Relaxed surfaces of MgNb3O8 (Cm)

Miller indices refer to the conventional cell with roughly a = 12.9 Å, b = 3.9 Å, c = 6.9 Å, beta = 107.0°. A slab's termination, or an adsorbate's site, needn't be the most stable one. Unless it was free, the lattice is the bulk crystal's, which may come from another functional.

A (40-1) slab (8 Mg, 24 Nb and 64 O atoms, net moment 0.4 μB), relaxed in r2SCAN with the first 40 atoms held:
96
Lattice="7.8439 0 0 1.9637 13.1617 0 0 0 26.2444" pbc="T T F"
Nb 3.922 12.797 11.021
Nb 7.844 12.797 11.021
O 3.917 3.732 11.268
O 7.839 3.732 11.268
O 1.957 1.503 11.464
O 5.878 1.503 11.464
Nb 1.955 3.391 11.615
Nb 5.877 3.391 11.615
Mg 3.917 6.002 11.603
Mg 7.839 6.002 11.603
O 3.922 7.966 11.788
O 7.844 7.966 11.788
O 1.956 5.468 12.036
O 5.878 5.468 12.036
Nb 3.928 9.676 12.22
Nb 7.85 9.676 12.22
O 1.966 9.854 12.661
O 5.888 9.854 12.661
O 3.922 11.924 12.655
O 7.844 11.924 12.655
O 1.962 3.372 13.584
O 5.884 3.372 13.584
O 3.918 5.67 13.777
O 7.84 5.67 13.777
Nb 1.957 5.643 14.118
Nb 5.879 5.643 14.118
O 3.916 9.74 14.365
O 7.838 9.74 14.365
O 1.955 7.511 14.56
O 5.877 7.511 14.56
Nb 1.954 9.399 14.712
Nb 5.876 9.399 14.712
Mg 3.916 12.01 14.7
Mg 7.838 12.01 14.7
O 1.958 0.813 14.885
O 5.88 0.813 14.885
O 1.955 11.476 15.133
O 5.877 11.476 15.133
Nb 1.964 2.523 15.317
Nb 5.886 2.523 15.317
O 3.916 4.628 7.428
O 7.839 4.656 7.456
O 1.94 6.729 7.519
O 5.893 6.729 7.52
Nb 3.933 6.691 7.946
Nb 7.853 6.668 7.953
O 7.843 8.706 8.104
O 1.953 10.934 8.146
O 5.889 10.932 8.147
O 3.919 8.611 8.157
O 3.923 1.938 8.488
O 7.834 1.929 8.468
Nb 3.922 10.501 8.504
Nb 7.841 10.517 8.539
Mg 1.972 13.078 8.672
Mg 5.87 13.095 8.675
O 7.843 12.647 8.861
O 3.922 12.683 8.936
Nb 7.839 3.633 8.977
Nb 3.917 3.661 8.964
O 1.95 3.769 9.543
O 5.885 3.771 9.546
O 3.926 6.001 9.617
O 7.848 6.068 9.63
O 7.847 10.488 10.412
O 3.925 10.548 10.466
O 1.95 12.832 10.684
O 5.894 12.83 10.686
O 3.924 2.836 15.467
O 7.846 2.836 15.467
O 1.96 4.809 15.786
O 5.882 4.809 15.786
O 1.868 9.225 16.634
O 5.785 9.226 16.635
O 3.92 11.794 16.841
O 7.843 11.795 16.841
Nb 1.964 11.841 17.239
Nb 5.886 11.841 17.239
Nb 3.926 2.441 17.432
Nb 7.847 2.441 17.432
O 1.965 2.504 17.506
O 5.887 2.5 17.506
O 3.921 0.506 17.766
O 7.845 0.506 17.767
Mg 1.969 4.989 17.792
Mg 5.891 4.99 17.792
O 3.927 4.192 18.16
O 7.847 4.192 18.16
O 1.96 6.88 18.293
O 5.881 6.881 18.293
Nb 1.813 8.671 18.442
Nb 5.734 8.672 18.442
O 1.982 10.822 18.723
O 5.905 10.822 18.723
O 3.923 8.785 18.899
O 7.844 8.785 18.893

A (40-1) slab (8 Mg, 24 Nb and 64 O atoms, net moment 2.4 μB), relaxed in r2SCAN with the first 40 atoms held:
96
Lattice="7.8439 0 0 1.9637 13.1617 0 0 0 26.2444" pbc="T T F"
Nb 3.922 12.797 11.021
Nb 7.844 12.797 11.021
O 3.917 3.732 11.268
O 7.839 3.732 11.268
O 1.957 1.503 11.464
O 5.878 1.503 11.464
Nb 1.955 3.391 11.615
Nb 5.877 3.391 11.615
Mg 3.917 6.002 11.603
Mg 7.839 6.002 11.603
O 3.922 7.966 11.788
O 7.844 7.966 11.788
O 1.956 5.468 12.036
O 5.878 5.468 12.036
Nb 3.928 9.676 12.22
Nb 7.85 9.676 12.22
O 1.966 9.854 12.661
O 5.888 9.854 12.661
O 3.922 11.924 12.655
O 7.844 11.924 12.655
O 1.962 3.372 13.584
O 5.884 3.372 13.584
O 3.918 5.67 13.777
O 7.84 5.67 13.777
Nb 1.957 5.643 14.118
Nb 5.879 5.643 14.118
O 3.916 9.74 14.365
O 7.838 9.74 14.365
O 1.955 7.511 14.56
O 5.877 7.511 14.56
Nb 1.954 9.399 14.712
Nb 5.876 9.399 14.712
Mg 3.916 12.01 14.7
Mg 7.838 12.01 14.7
O 1.958 0.813 14.885
O 5.88 0.813 14.885
O 1.955 11.476 15.133
O 5.877 11.476 15.133
Nb 1.964 2.523 15.317
Nb 5.886 2.523 15.317
O 3.899 4.603 7.421
O 7.821 4.603 7.421
O 1.946 6.675 7.485
O 5.868 6.675 7.485
Nb 4.021 6.66 7.941
Nb 7.943 6.66 7.94
O 3.913 8.577 8.163
O 7.835 8.576 8.163
O 1.952 10.888 8.178
O 5.875 10.888 8.18
O 3.918 1.915 8.49
O 7.839 1.914 8.49
Nb 3.899 10.473 8.511
Nb 7.82 10.473 8.511
Mg 1.955 13.065 8.687
Mg 5.877 13.066 8.688
O 3.916 12.652 8.939
O 7.838 12.653 8.94
Nb 3.913 3.638 8.957
Nb 7.835 3.638 8.957
O 1.957 3.742 9.552
O 5.88 3.743 9.552
O 3.979 5.975 9.617
O 7.901 5.976 9.617
O 3.921 10.537 10.474
O 7.839 10.538 10.474
O 1.959 12.838 10.709
O 5.88 12.839 10.709
O 3.924 2.836 15.445
O 7.846 2.836 15.445
O 1.96 4.808 15.785
O 5.881 4.808 15.784
O 1.872 9.224 16.643
O 5.794 9.226 16.634
O 3.92 11.776 16.84
O 7.843 11.775 16.839
Nb 1.964 11.839 17.237
Nb 5.886 11.842 17.236
Nb 3.925 2.442 17.412
Nb 7.848 2.441 17.412
O 1.964 2.492 17.509
O 5.886 2.497 17.509
O 3.923 0.504 17.757
O 7.842 0.503 17.755
Mg 1.968 4.994 17.785
Mg 5.89 4.989 17.784
O 3.925 4.19 18.135
O 7.849 4.189 18.135
O 1.959 6.878 18.3
O 5.883 6.876 18.289
Nb 1.814 8.67 18.443
Nb 5.741 8.667 18.441
O 1.981 10.828 18.724
O 5.903 10.827 18.719
O 3.929 8.785 18.896
O 7.841 8.787 18.899

A (510) slab (6 Mg, 18 Nb and 48 O atoms), relaxed in r2SCAN with the first 32 atoms held:
72
Lattice="6.7593 0 0 1.8213 11.5148 0 0 0 28.5507" pbc="T T F"
O 1.01 0.922 11.711
O 5.88 5.475 11.792
O 3.988 7.771 11.8
Nb 0.984 5.233 12.187
Nb 3.207 0.591 12.261
O 4.925 0.376 12.599
O 3.247 4.941 12.671
O 2.094 9.501 12.732
O 7.876 7.069 12.945
Nb 4.133 9.197 13.223
Mg 8.577 11.501 13.223
O 2.848 2.097 13.552
O 1.011 4.263 13.765
O 5.88 8.816 13.846
O 3.989 11.112 13.854
Nb 7.744 8.575 14.24
Nb 3.208 3.932 14.315
O 4.926 3.717 14.652
O 3.248 8.282 14.725
O 0.273 1.327 14.786
O 7.877 10.41 14.999
Nb 2.312 1.023 15.277
Mg 6.756 3.328 15.277
O 2.848 5.439 15.606
O 7.771 7.605 15.819
O 4.06 0.642 15.899
O 2.168 2.939 15.908
Nb 5.923 0.401 16.294
Nb 3.209 7.273 16.369
O 4.927 7.059 16.706
O 1.427 0.109 16.779
O 7.033 4.668 16.84
O 4.601 3.352 7.464
O 3.136 5.847 7.711
O 6.506 5.547 8.127
Nb 4.71 5.242 8.408
O 2.221 2.218 8.654
Mg 1.5 5.917 8.674
O 5.1 9.907 8.761
Nb 4.168 2.489 9.012
O 5.993 1.82 9.5
O 4.74 7.109 9.523
O 4.162 4.031 10.069
Nb 5.391 8.878 10.102
Nb 1.018 2.001 10.162
O 7.193 8.633 10.241
O 2.084 6.141 10.607
O 3.268 1.508 10.683
O 1.019 3.678 10.876
Nb 4.177 5.875 11.036
Mg 1.893 8.054 11.346
O 4.767 10.201 11.57
O 6.022 2.232 17.047
Mg 6.763 6.621 17.202
Nb 2.231 4.23 17.524
O 2.942 8.631 17.778
O 3.98 3.866 18.026
O 2.186 6.24 18.022
O 7.821 11.064 18.006
Nb 5.944 3.802 18.258
Nb 3.138 10.497 18.431
O 6.813 8.049 18.635
O 1.283 3.393 18.8
O 4.833 10.631 18.974
O 5.967 5.508 19.118
Mg 6.72 10.014 19.321
Nb 2.319 7.614 19.587
O 2.035 9.45 19.933
O 3.997 7.179 20.217
Nb 6.021 7.322 20.174
O 1.088 6.821 20.767
O 6.025 8.937 20.923

A (11-2) slab (6 Mg, 18 Nb and 48 O atoms, net moment 0.3 μB), relaxed in r2SCAN with the first 39 atoms held:
72
Lattice="6.5984 0 0 -2.3971 9.4648 0 0 0 31.7772" pbc="T T F"
O 2.094 6.736 11.712
O 1.02 4.106 12.011
O 1.104 0.943 12.352
O 4.301 7.876 12.509
O 4.287 4.905 12.681
O 3.287 2.297 12.914
Nb 2.295 8.013 13.259
O 0.522 8.774 13.259
Mg 1.189 2.728 13.412
Nb -1.327 8.968 13.907
O -0.717 2.846 14.148
Nb 4.196 3.614 14.098
O 5.66 0.003 14.272
O 2.188 6.839 14.571
O 2.273 3.675 14.912
O 1.268 1.143 15.069
O -1.143 7.637 15.241
O 4.456 5.029 15.474
Nb 5.861 1.281 15.819
O 4.087 2.041 15.819
Mg 2.358 5.461 15.972
Nb 2.238 2.236 16.466
O 0.451 5.578 16.708
Nb -1.234 6.346 16.658
O 0.23 2.735 16.832
O 5.754 0.106 17.13
O 3.441 6.407 17.471
O 2.436 3.875 17.629
O 2.423 0.904 17.8
O -0.974 7.761 18.034
Nb 0.431 4.013 18.378
O 5.256 4.773 18.379
Mg 3.526 8.193 18.532
Nb 3.407 4.968 19.026
Nb -0.066 9.078 19.218
O 1.62 8.31 19.268
O 1.398 5.467 19.392
O 0.324 2.838 19.69
O -1.989 9.139 20.031
O 1.844 2.624 7.581
O 4.714 3.516 7.909
Nb -0.092 2.824 8.321
Nb 3.012 3.433 8.771
O 1.044 4.29 9.091
O -0.195 1.461 9.405
O 3.974 7.67 9.938
O 3.147 5.058 10.005
O 3.239 2.214 10.074
O -0.255 9.199 10.42
O -0.576 6.006 10.632
Mg 0.103 0.02 10.776
Nb 1.159 5.325 10.793
Nb 4.208 6.356 11.093
Nb 3.061 0.808 11.508
O 4.773 0.061 11.615
O 3.614 6.558 20.15
O 3.602 3.67 20.34
O 2.774 1.019 20.463
Nb 1.602 6.843 20.959
O -0.157 7.63 21.012
Mg 0.239 1.42 21.135
Nb 3.401 2.317 21.692
Nb 4.569 7.533 21.728
O 5.045 1.661 22.035
O 2.713 8.006 21.982
O 1.425 5.517 22.12
O 1.592 2.169 22.434
O 3.427 3.855 23.21
Mg 1.4 3.923 23.259
O -1.752 7.065 23.523
Nb 4.816 5.114 23.557
O -0.246 4.395 24.124

A (010) slab (8 Mg, 24 Nb and 64 O atoms), relaxed in r2SCAN with the first 24 atoms held:
96
Lattice="6.7593 0 0 -0.5195 24.1208 0 0 0 22.6357" pbc="T T F"
Mg 6.755 0.023 10.076
O 2.167 0.765 10.076
O 6.055 2.108 10.074
O 1.027 5.228 10.067
O 5.212 6.683 10.075
Nb 0.492 7.261 10.077
O 2.239 7.99 10.075
Nb 4.102 8.453 10.073
O 6.366 9.019 10.068
O 4.13 10.306 10.072
Nb 6.327 10.948 10.065
O 1.285 11.348 10.071
Mg 3.116 12.084 10.076
O 5.287 12.825 10.076
O 2.415 14.168 10.074
O 4.147 17.289 10.067
O 1.573 18.744 10.075
Nb 3.612 19.321 10.077
O 5.359 20.051 10.075
Nb 0.463 20.514 10.073
O 2.727 21.079 10.068
O 0.49 22.366 10.072
Nb 2.687 23.009 10.065
O 4.405 23.408 10.071
O 5.627 20.081 5.717
O 0.716 22.405 5.762
O 4.392 23.512 5.787
O 1.692 18.944 5.895
O 4.353 17.516 6.121
Nb 3.804 19.422 6.123
Mg 0.032 0.026 6.184
O 2.08 0.792 6.234
O 6.085 1.984 6.167
Nb 0.66 20.481 6.199
O 2.87 21.141 6.199
Nb 2.696 23.127 6.219
O 5.952 4.391 7.787
O 2.911 5.47 7.753
O 0.615 13.976 7.822
Nb 5.913 2.465 7.857
O 4.628 15.033 7.854
Nb 4.544 16.958 7.902
Nb 2.243 1.365 8.031
O 2.426 16.309 8.009
O 0.607 20.213 7.99
O 0.242 0.652 8.147
O 4.016 2.046 8.105
O 1.319 3.04 8.11
Mg 4.826 6.189 8.136
O 0.18 6.806 8.119
O 6.066 11.42 8.145
O 3.451 12.835 8.062
Nb 5.537 13.206 8.128
Mg 1.379 18.025 8.138
O 3.44 18.833 8.061
O 2.418 23.456 8.135
Nb 1.207 5.137 8.195
O 6.254 17.415 8.156
O 4.225 8.112 8.317
Nb 2.377 14.417 8.283
O 0.588 20.175 11.829
Nb 6.015 2.357 11.865
Nb 4.331 17.189 11.94
Nb 2.417 1.134 12.021
O 3.135 5.355 11.981
Mg 5.017 5.965 12.011
O 6.059 11.391 12.004
O 3.364 12.711 12.002
O 0.38 14.105 12.045
O 4.441 15.095 12.032
Mg 1.189 18.249 12.013
O 3.305 18.864 12.029
O 2.426 23.471 11.993
O 0.329 0.774 12.092
O 6.062 4.247 12.139
O 0.312 6.765 12.087
Nb 5.369 13.421 12.114
Nb 1.425 4.896 12.227
O 4.25 8.148 12.155
O 4.253 1.91 12.322
O 1.511 2.973 12.272
Nb 2.279 14.523 12.295
O 2.319 16.449 12.36
O 6.033 17.527 12.385
Nb 4.306 8.416 13.946
O 6.524 9.07 13.924
Nb 6.348 11.051 13.918
O 5.216 12.845 13.906
O 1.235 5.443 14.018
Nb 0.693 7.345 14.02
Mg 3.162 12.081 13.964
O 2.453 14.042 13.984
O 5.331 6.88 14.257
O 2.514 8.017 14.419
O 4.371 10.339 14.39
O 1.282 11.443 14.352

A (010) slab with CO added as an adsorbate (1 C, 8 Mg, 24 Nb and 65 O atoms, net moment 4.2 μB), relaxed in r2SCAN with the first 36 atoms held:
98
Lattice="6.7593 0 0 -0.5195 24.1208 0 0 0 22.6357" pbc="T T F"
O 5.627 20.081 5.717
O 0.716 22.405 5.762
O 4.392 23.512 5.787
O 1.692 18.944 5.895
O 4.353 17.516 6.121
Nb 3.804 19.422 6.123
Mg 0.032 0.026 6.184
O 2.08 0.792 6.234
O 6.085 1.984 6.167
Nb 0.66 20.481 6.199
O 2.87 21.141 6.198
Nb 2.696 23.127 6.218
O 5.952 4.391 7.787
O 2.911 5.47 7.752
O 0.615 13.976 7.821
Nb 5.913 2.465 7.856
O 4.628 15.033 7.854
Nb 4.544 16.958 7.902
Nb 2.243 1.365 8.031
O 2.426 16.309 8.009
O 0.607 20.213 7.99
O 0.242 0.652 8.147
O 4.016 2.046 8.105
O 1.319 3.04 8.11
Mg 4.826 6.189 8.136
O 0.18 6.806 8.119
O 6.066 11.42 8.144
O 3.451 12.835 8.061
Nb 5.537 13.206 8.128
Mg 1.379 18.025 8.138
O 3.44 18.833 8.061
O 2.418 23.456 8.134
Nb 1.207 5.137 8.195
O 6.254 17.415 8.156
O 4.225 8.112 8.317
Nb 2.377 14.417 8.283
O 2.224 0.814 10.036
O 6.011 2.315 9.96
Nb 4.089 8.517 10.016
Nb 6.361 10.916 10.009
O 1.326 11.322 10.045
O 4.195 17.28 9.951
O 1.556 18.704 10.002
O 5.355 20.042 9.991
O 2.706 21.059 10.046
Mg -0.486 24.075 10.039
O 1.094 5.227 10.149
Nb 0.501 7.206 10.052
O 6.333 9.013 10.126
O 4.191 10.396 10.053
Mg 3.144 12.088 10.074
O 5.363 12.911 10.083
O 2.363 14.249 10.099
Nb 3.64 19.294 10.102
O 0.542 22.376 10.084
Nb 2.688 23.007 10.118
O 4.416 23.398 10.071
O 5.184 6.698 10.223
O 2.182 8.027 10.171
Nb 0.495 20.492 10.215
Nb 5.943 2.403 11.761
Nb 4.382 17.115 11.856
O 0.607 20.103 11.94
O 0.25 0.789 11.959
O 6.093 11.396 11.965
O 3.374 12.712 11.991
O 4.472 15.069 11.981
Mg 1.233 18.142 11.972
O 3.326 18.82 11.979
O 2.373 23.442 11.992
Nb 2.316 1.123 12.111
O 4.195 1.927 12.133
O 3.145 5.365 12.096
Mg 5.027 5.964 12.129
O 0.369 6.769 12.088
O 4.14 8.377 12.136
Nb 5.418 13.4 12.109
O 0.411 14.119 12.107
O 1.501 2.974 12.232
O 6.047 4.248 12.199
Nb 1.435 4.895 12.279
Nb 2.313 14.502 12.306
O 2.38 16.437 12.343
O 6.073 17.47 12.317
Nb 4.258 8.468 13.918
O 6.489 9.076 13.925
Nb 6.354 11.057 13.89
O 5.225 12.827 13.908
Nb 0.669 7.358 14.015
Mg 3.179 12.085 13.971
O 2.511 14.041 14.002
O 1.187 5.458 14.065
O 5.277 6.879 14.091
C 2.309 0.846 14.296
O 1.285 11.445 14.332
O 2.478 8.04 14.433
O 4.37 10.37 14.409
O 2.259 0.617 15.409

A (010) slab with CO added as an adsorbate (1 C, 8 Mg, 24 Nb and 65 O atoms, net moment 4 μB), relaxed in r2SCAN with the first 36 atoms held:
98
Lattice="6.7593 0 0 -0.5195 24.1208 0 0 0 22.6357" pbc="T T F"
O 5.627 20.081 5.717
O 0.716 22.405 5.762
O 4.392 23.512 5.787
O 1.692 18.944 5.895
O 4.353 17.516 6.121
Nb 3.804 19.422 6.123
Mg 0.032 0.026 6.184
O 2.08 0.792 6.234
O 6.085 1.984 6.167
Nb 0.66 20.481 6.199
O 2.87 21.141 6.198
Nb 2.696 23.127 6.218
O 5.952 4.391 7.787
O 2.911 5.47 7.752
O 0.615 13.976 7.821
Nb 5.913 2.465 7.856
O 4.628 15.033 7.854
Nb 4.544 16.958 7.902
Nb 2.243 1.365 8.031
O 2.426 16.309 8.009
O 0.607 20.213 7.99
O 0.242 0.652 8.147
O 4.016 2.046 8.105
O 1.319 3.04 8.11
Mg 4.826 6.189 8.136
O 0.18 6.806 8.119
O 6.066 11.42 8.144
O 3.451 12.835 8.061
Nb 5.537 13.206 8.128
Mg 1.379 18.025 8.138
O 3.44 18.833 8.061
O 2.418 23.456 8.134
Nb 1.207 5.137 8.195
O 6.254 17.415 8.156
O 4.225 8.112 8.317
Nb 2.377 14.417 8.283
O 2.204 0.822 10.024
O 5.97 2.34 9.988
Nb 0.502 7.213 10.04
Nb 4.09 8.532 10.01
O 4.182 10.41 10.043
O 4.198 17.27 9.955
O 1.558 18.706 10.005
O 5.359 20.046 9.988
Mg -0.494 24.055 10.036
O 6.323 9.021 10.141
Nb 6.35 10.931 10.056
O 1.316 11.329 10.061
Mg 3.128 12.092 10.065
O 5.384 12.931 10.085
O 2.36 14.254 10.098
Nb 3.652 19.278 10.099
O 2.715 21.053 10.063
O 0.559 22.378 10.09
Nb 2.693 22.98 10.113
O 4.419 23.382 10.053
O 1.106 5.238 10.153
O 5.191 6.701 10.221
O 2.178 8.041 10.151
Nb 0.497 20.486 10.214
Nb 5.988 2.411 11.788
O 0.299 0.81 11.911
Nb 4.389 17.126 11.863
O 0.605 20.103 11.939
Nb 2.397 1.205 11.952
O 6.071 11.394 12.002
O 3.39 12.736 11.966
O 4.478 15.082 11.972
Mg 1.24 18.148 11.98
O 3.327 18.823 11.983
O 2.42 23.517 11.983
O 3.145 5.344 12.101
Mg 5.019 5.972 12.122
O 0.39 6.789 12.084
O 4.108 8.361 12.113
Nb 5.429 13.409 12.078
O 0.417 14.136 12.097
O 6.078 4.274 12.184
O 4.238 1.948 12.256
Nb 1.43 4.907 12.317
Nb 2.32 14.518 12.295
O 2.385 16.45 12.346
O 6.08 17.48 12.325
O 1.493 2.97 12.362
Nb 4.235 8.49 13.891
Mg 3.216 12.103 13.906
O 5.255 12.864 13.894
Nb 0.65 7.411 13.978
O 6.449 9.096 13.99
Nb 6.36 11.12 14.044
O 2.527 14.05 13.989
O 1.19 5.505 14.08
O 5.277 6.897 14.051
O 1.342 11.469 14.194
O 4.283 10.385 14.317
O 2.459 8.051 14.429
C 6.271 11.185 16.266
O 6.216 11.312 17.395

A (010) slab with CO added as an adsorbate (1 C, 8 Mg, 24 Nb and 65 O atoms, net moment 2 μB), relaxed in r2SCAN with the first 36 atoms held:
98
Lattice="6.7593 0 0 -0.5195 24.1208 0 0 0 22.6357" pbc="T T F"
O 5.627 20.081 5.717
O 0.716 22.405 5.762
O 4.392 23.512 5.787
O 1.692 18.944 5.895
O 4.353 17.516 6.121
Nb 3.804 19.422 6.123
Mg 0.032 0.026 6.184
O 2.08 0.792 6.234
O 6.085 1.984 6.167
Nb 0.66 20.481 6.199
O 2.87 21.141 6.198
Nb 2.696 23.127 6.218
O 5.952 4.391 7.787
O 2.911 5.47 7.752
O 0.615 13.976 7.821
Nb 5.913 2.465 7.856
O 4.628 15.033 7.854
Nb 4.544 16.958 7.902
Nb 2.243 1.365 8.031
O 2.426 16.309 8.009
O 0.607 20.213 7.99
O 0.242 0.652 8.147
O 4.016 2.046 8.105
O 1.319 3.04 8.11
Mg 4.826 6.189 8.136
O 0.18 6.806 8.119
O 6.066 11.42 8.144
O 3.451 12.835 8.061
Nb 5.537 13.206 8.128
Mg 1.379 18.025 8.138
O 3.44 18.833 8.061
O 2.418 23.456 8.134
Nb 1.207 5.137 8.195
O 6.254 17.415 8.156
O 4.225 8.112 8.317
Nb 2.377 14.417 8.283
O 2.205 0.816 10.024
O 5.97 2.328 9.992
Nb 4.098 8.507 10.019
Nb 6.366 10.904 10.005
O 1.33 11.305 10.033
O 4.209 17.353 9.972
O 1.567 18.728 9.977
O 5.35 20.069 9.977
O 2.708 21.052 10.001
O 4.424 23.382 10.047
Mg -0.492 24.064 10.04
Nb 0.511 7.195 10.052
O 6.338 8.998 10.121
O 4.196 10.383 10.053
Mg 3.145 12.072 10.067
O 5.36 12.884 10.077
O 2.357 14.229 10.093
Nb 3.638 19.289 10.063
O 0.557 22.384 10.097
Nb 2.696 22.989 10.111
O 1.105 5.216 10.153
O 5.191 6.685 10.223
O 2.19 8.016 10.178
Nb 0.482 20.496 10.203
Nb 5.997 2.406 11.793
O 0.311 0.807 11.92
O 4.483 15.029 11.932
Mg 1.304 18.136 11.909
O 3.412 18.853 11.891
O 0.634 20.095 11.921
Nb 2.408 1.217 11.952
O 6.103 11.367 11.966
O 3.374 12.689 11.982
Nb 4.466 17.073 12.008
O 2.432 23.514 11.966
O 3.161 5.355 12.105
Mg 5.04 5.973 12.137
O 0.377 6.763 12.098
O 4.154 8.365 12.139
Nb 5.413 13.378 12.087
O 0.411 14.085 12.097
O 6.079 4.259 12.199
O 6.197 17.447 12.199
O 4.247 1.934 12.276
O 1.503 2.97 12.335
Nb 1.444 4.917 12.313
Nb 2.307 14.503 12.272
O 2.349 16.421 12.259
Nb 4.274 8.476 13.922
O 6.509 9.092 13.915
Nb 6.361 11.072 13.898
O 5.226 12.825 13.902
Nb 0.687 7.387 14.017
Mg 3.184 12.103 13.968
O 2.536 14.072 13.977
O 1.211 5.47 14.088
O 5.294 6.89 14.103
C 4.314 17.009 14.244
O 1.29 11.467 14.345
O 2.497 8.051 14.444
O 4.383 10.374 14.419
O 4.222 17.058 15.373

A (010) slab with CO added as an adsorbate (1 C, 8 Mg, 24 Nb and 65 O atoms, net moment 2 μB), relaxed in r2SCAN with the first 36 atoms held:
98
Lattice="6.7593 0 0 -0.5195 24.1208 0 0 0 22.6357" pbc="T T F"
O 5.627 20.081 5.717
O 0.716 22.405 5.762
O 4.392 23.512 5.787
O 1.692 18.944 5.895
O 4.353 17.516 6.121
Nb 3.804 19.422 6.123
Mg 0.032 0.026 6.184
O 2.08 0.792 6.234
O 6.085 1.984 6.167
Nb 0.66 20.481 6.199
O 2.87 21.141 6.198
Nb 2.696 23.127 6.218
O 5.952 4.391 7.787
O 2.911 5.47 7.752
O 0.615 13.976 7.821
Nb 5.913 2.465 7.856
O 4.628 15.033 7.854
Nb 4.544 16.958 7.902
Nb 2.243 1.365 8.031
O 2.426 16.309 8.009
O 0.607 20.213 7.99
O 0.242 0.652 8.147
O 4.016 2.046 8.105
O 1.319 3.04 8.11
Mg 4.826 6.189 8.136
O 0.18 6.806 8.119
O 6.066 11.42 8.144
O 3.451 12.835 8.061
Nb 5.537 13.206 8.128
Mg 1.379 18.025 8.138
O 3.44 18.833 8.061
O 2.418 23.456 8.134
Nb 1.207 5.137 8.195
O 6.254 17.415 8.156
O 4.225 8.112 8.317
Nb 2.377 14.417 8.283
O 2.199 0.813 10.017
O 5.967 2.337 9.986
Nb 4.092 8.501 10.02
Nb 6.375 10.874 9.981
O 1.336 11.306 10.018
O 4.187 17.263 9.955
O 1.554 18.697 10.002
O 5.353 20.034 9.988
O 4.426 23.372 10.045
Mg -0.491 24.064 10.045
O 1.124 5.203 10.148
Nb 0.521 7.17 10.089
O 6.36 8.999 10.1
O 4.222 10.398 10.069
Mg 3.143 12.06 10.058
O 5.387 12.925 10.086
O 2.362 14.246 10.102
Nb 3.641 19.282 10.096
O 2.708 21.045 10.064
O 0.553 22.373 10.093
Nb 2.697 22.99 10.127
O 5.19 6.69 10.209
O 2.191 8.029 10.166
Nb 0.494 20.489 10.211
Nb 5.998 2.428 11.787
O 0.309 0.822 11.916
Nb 2.403 1.257 11.94
Nb 4.377 17.135 11.868
O 0.596 20.096 11.935
O 6.158 11.355 11.956
O 3.38 12.7 11.974
O 4.47 15.07 11.99
Mg 1.227 18.147 11.971
O 3.313 18.821 11.983
O 2.431 23.541 11.962
Mg 5.031 6.01 12.136
O 0.389 6.768 12.113
O 4.198 8.32 12.103
Nb 5.381 13.416 12.071
O 0.392 14.106 12.094
O 6.055 4.281 12.187
O 3.14 5.402 12.162
O 4.243 1.953 12.273
O 1.478 2.997 12.296
Nb 1.42 4.965 12.34
Nb 2.286 14.504 12.287
O 2.363 16.427 12.338
O 6.072 17.469 12.32
Nb 6.306 10.993 13.816
Nb 4.169 8.468 13.901
O 6.424 9.115 13.93
Mg 3.124 12.062 13.948
O 5.278 12.775 13.872
O 2.501 14.016 13.977
O 1.136 5.398 14.142
O 5.197 6.885 14.164
Nb 0.527 7.263 14.32
O 2.407 8.064 14.281
O 4.297 10.399 14.35
O 1.206 11.442 14.308
C 0.44 7.355 16.402
O 0.359 7.387 17.55

A (010) slab with H2O added as an adsorbate (2 H, 8 Mg, 24 Nb and 65 O atoms, net moment 4 μB), relaxed in r2SCAN with the first 36 atoms held:
99
Lattice="6.7593 0 0 -0.5195 24.1208 0 0 0 22.6357" pbc="T T F"
O 5.627 20.081 5.717
O 0.716 22.405 5.762
O 4.392 23.512 5.787
O 1.692 18.944 5.895
O 4.353 17.516 6.121
Nb 3.804 19.422 6.123
Mg 0.032 0.026 6.184
O 2.08 0.792 6.234
O 6.085 1.984 6.167
Nb 0.66 20.481 6.199
O 2.87 21.141 6.198
Nb 2.696 23.127 6.218
O 5.952 4.391 7.787
O 2.911 5.47 7.752
O 0.615 13.976 7.821
Nb 5.913 2.465 7.856
O 4.628 15.033 7.854
Nb 4.544 16.958 7.902
Nb 2.243 1.365 8.031
O 2.426 16.309 8.009
O 0.607 20.213 7.99
O 0.242 0.652 8.147
O 4.016 2.046 8.105
O 1.319 3.04 8.11
Mg 4.826 6.189 8.136
O 0.18 6.806 8.119
O 6.066 11.42 8.144
O 3.451 12.835 8.061
Nb 5.537 13.206 8.128
Mg 1.379 18.025 8.138
O 3.44 18.833 8.061
O 2.418 23.456 8.134
Nb 1.207 5.137 8.195
O 6.254 17.415 8.156
O 4.225 8.112 8.317
Nb 2.377 14.417 8.283
O 2.229 0.819 10.031
O 5.982 2.296 9.979
Nb 4.096 8.517 10.016
Nb 6.364 10.917 10.01
O 1.329 11.322 10.044
O 4.193 17.272 9.953
O 1.554 18.703 10.002
O 5.355 20.044 9.991
O 2.707 21.056 10.046
Mg -0.491 24.075 10.038
O 1.103 5.228 10.149
Nb 0.508 7.206 10.05
O 6.336 9.014 10.126
O 4.195 10.397 10.055
Mg 3.146 12.089 10.072
O 5.367 12.914 10.084
O 2.363 14.248 10.1
Nb 3.643 19.285 10.097
O 0.543 22.379 10.085
Nb 2.693 22.996 10.104
O 4.422 23.387 10.073
O 5.19 6.7 10.226
O 2.188 8.029 10.172
Nb 0.494 20.493 10.209
Nb 5.974 2.405 11.781
Nb 4.379 17.122 11.86
O 0.605 20.106 11.937
O 0.276 0.787 11.968
Nb 2.346 1.149 12.034
O 6.096 11.401 11.965
O 3.376 12.712 11.99
O 4.472 15.072 11.98
Mg 1.23 18.142 11.965
O 3.319 18.821 11.982
O 2.386 23.454 11.983
O 3.156 5.363 12.102
Mg 5.037 5.967 12.13
O 0.382 6.769 12.09
O 4.14 8.382 12.14
Nb 5.419 13.406 12.105
O 0.413 14.124 12.106
O 4.242 1.928 12.249
O 1.505 2.977 12.247
O 6.065 4.258 12.201
Nb 1.442 4.905 12.29
Nb 2.315 14.504 12.303
O 2.378 16.439 12.346
O 6.07 17.476 12.329
Nb 4.268 8.471 13.919
O 6.496 9.081 13.922
Nb 6.358 11.065 13.892
O 5.228 12.833 13.906
Nb 0.684 7.374 14.014
Mg 3.183 12.089 13.968
O 2.513 14.043 14
O 1.201 5.461 14.073
O 5.288 6.882 14.09
O 2.601 0.927 14.288
O 1.29 11.448 14.338
O 4.379 10.373 14.415
H 3.49 1.249 14.494
O 2.49 8.04 14.452
H 2.087 24.102 14.485
